Relaxed crystal structures

Ni2SiP (Pbca), relaxed in r2SCAN:
{"group": "Pbca", "cell": {"a": 4.944, "b": 13.552, "c": 5.867}, "sites": [["Ni", "8c", 0.0128, 0.0651, 0.2003], ["Ni", "8c", 0.0139, 0.6773, 0.6964], ["Si", "8c", 0.1827, 0.0603, 0.577], ["P", "8c", 0.1818, 0.6805, 0.0589]]}

Pr2SiP (Cmcm), relaxed in r2SCAN:
{"group": "Cmcm", "cell": {"a": 4.353, "b": 23.609, "c": 4.056}, "sites": [["Pr", "4c", 0, 0.0673, 0.25], ["Pr", "4c", 0, 0.3109, 0.25], ["Si", "4c", 0, 0.4673, 0.25], ["P", "4c", 0, 0.188, 0.25]]}
